Relaxed structures: PtSeS on ZrSSe

In the stack, the two sheets are strained by up to about 3% to share a cell.

The stack (Pt13S25Se25Zr12), relaxed in r2SCAN+rVV10:
75
Lattice="12.9717 0 0 -6.4858 11.2338 0 0 0 22.9269" pbc="T T F"
S 2.161 -0.001 7.004
S 8.647 0.001 7.003
S -1.079 1.87 7.004
S 5.406 1.871 7.004
S 2.164 3.744 7.003
S 8.648 3.745 7.003
S -1.083 5.616 7.003
S 5.405 5.618 7.003
S 2.163 7.49 7.003
S 8.647 7.488 7.003
S -1.082 9.362 7.003
S 5.406 9.364 7.004
Zr 0 0 8.391
Zr 6.486 0.001 8.388
Zr 3.243 1.872 8.388
Zr 9.729 1.872 8.387
Zr -0.001 3.744 8.387
Zr 6.486 3.744 8.387
Zr -3.244 5.617 8.388
Zr 3.243 5.616 8.388
Zr 0 7.49 8.386
Zr 6.486 7.489 8.389
Zr -3.243 9.362 8.389
Zr 3.244 9.362 8.387
Se 10.809 0.002 10.007
Se 1.086 1.871 10.005
Se 7.565 1.872 10.008
Se -2.159 3.739 10.001
Se 4.328 3.748 10.003
Se 1.084 5.616 9.988
Se 7.567 5.616 10.007
Se -2.165 7.484 9.997
Se 4.324 7.496 9.999
Se -5.406 9.361 10.01
Se 1.075 9.363 9.995
Se -2.164 11.233 10.007
S 5.802 0.46 13.342
S 9.291 1.322 13.341
S -0.196 2.187 13.344
S 3.3 3.047 13.346
S 6.795 3.913 13.341
S -2.687 4.784 13.348
S 4.303 6.499 13.349
S 7.796 7.372 13.339
S 5.3 9.96 13.34
S -4.181 10.83 13.339
S 0.806 5.643 13.359
S -1.682 8.243 13.351
S 1.813 9.097 13.353
Pt 0.309 0.169 14.57
Pt 3.802 1.033 14.57
Pt 7.295 1.899 14.571
Pt 10.787 2.762 14.573
Pt 1.307 3.625 14.573
Pt 4.8 4.489 14.574
Pt 8.291 5.356 14.572
Pt -1.188 6.221 14.577
Pt 2.307 7.082 14.576
Pt 5.799 7.947 14.57
Pt -3.682 8.813 14.571
Pt -0.188 9.677 14.575
Pt 3.305 10.54 14.573
Se 11.287 0.748 15.931
Se 1.807 1.608 15.931
Se 5.3 2.472 15.933
Se 8.79 3.34 15.934
Se -0.689 4.203 15.933
Se 2.804 5.064 15.933
Se 6.296 5.93 15.933
Se -3.185 6.796 15.933
Se 0.311 7.66 15.933
Se 3.804 8.524 15.932
Se 7.294 9.387 15.931
Se -2.184 10.252 15.932
Se 1.31 11.118 15.933
